Crystal record: Sr3Ag2Cu2P4 (P-3m1)

This crystal was built from Sr3Ag2Zn2P4 (P-3m1; itself a constructed crystal) by replacing Zn by Cu.

Method
Structure relaxed by PBEsol in our DFT code. Relaxed separately: the hybrid HSE06 (our DFT code) and the machine-learned potential PET-OMat-S.

Computing times, on virtual CPUs of a shared AMD EPYC server
Method | k-points | One run
PBEsol (our DFT code) | 9×9×2 | 24 s on 1 CPU
r2SCAN (our DFT code) | 9×9×2 | 35 s on 1 CPU
rMS-RPBEl (VASP) | 9×9×2 | not given
HSEsol (VASP) | 5×5×1 | not given
HSE06 (our DFT code) | 9×9×2 | 38 s on 8 CPUs
PET-OMat-S | n/a | under 1 s on 1 CPU
One run is the wall time to compute the 11-atom cell from scratch, at fixed geometry with those k-points, plus any analysis of its bands, orbitals and charges, which differs between methods.

PBEsol: This metal's shear constants change too much with the k-mesh or smearing to give. The formation energy's elemental references include orthorhombic P. HSE06 tends to make a metal's bands too wide and its moments too large, so a GGA is often nearer to measurement. The density of states is a broadened average over interpolated bands, and can be 20% or more from the value at the Fermi level itself.

Structure
The crystal is trigonal (P-3m1). Its primitive cell in JSON:
{"lattice_angstrom": [[4.1662, 0.0, 0.0], [-2.0831, 3.608, 0.0], [0.0, 0.0, 15.2171]], "species": ["P", "P", "P", "P", "Cu", "Cu", "Sr", "Sr", "Sr", "Ag", "Ag"], "fractional": [[0.3333, 0.6667, 0.4082], [0.6667, 0.3333, 0.5918], [0.3333, 0.6667, 0.8612], [0.6667, 0.3333, 0.1388], [0.3333, 0.6667, 0.558], [0.6667, 0.3333, 0.442], [0.0, 0.0, 0.0], [0.0, 0.0, 0.2888], [0.0, 0.0, 0.7112], [0.3333, 0.6667, 0.1456], [0.6667, 0.3333, 0.8544]]}

Properties
Property | PBEsol | HSE06 | PET-OMat-S
Formation energy (eV/atom) | −0.621 | −0.616 | −0.586
Volume per atom (Å³) | 20.79 | 21.68 | 21.88
Bulk modulus (GPa) | 71 | n/a | 60
Density of states within 0.4 eV of E_F (states/eV per atom) | 0.38 | 0.33 | n/a

It has no band gap in PBEsol, and the states at the Fermi level are mainly P p and Cu d. It has none in HSE06 either.

Stability
At 0 K, PET-OMat-S finds no imaginary vibration in a supercell of 44 atoms.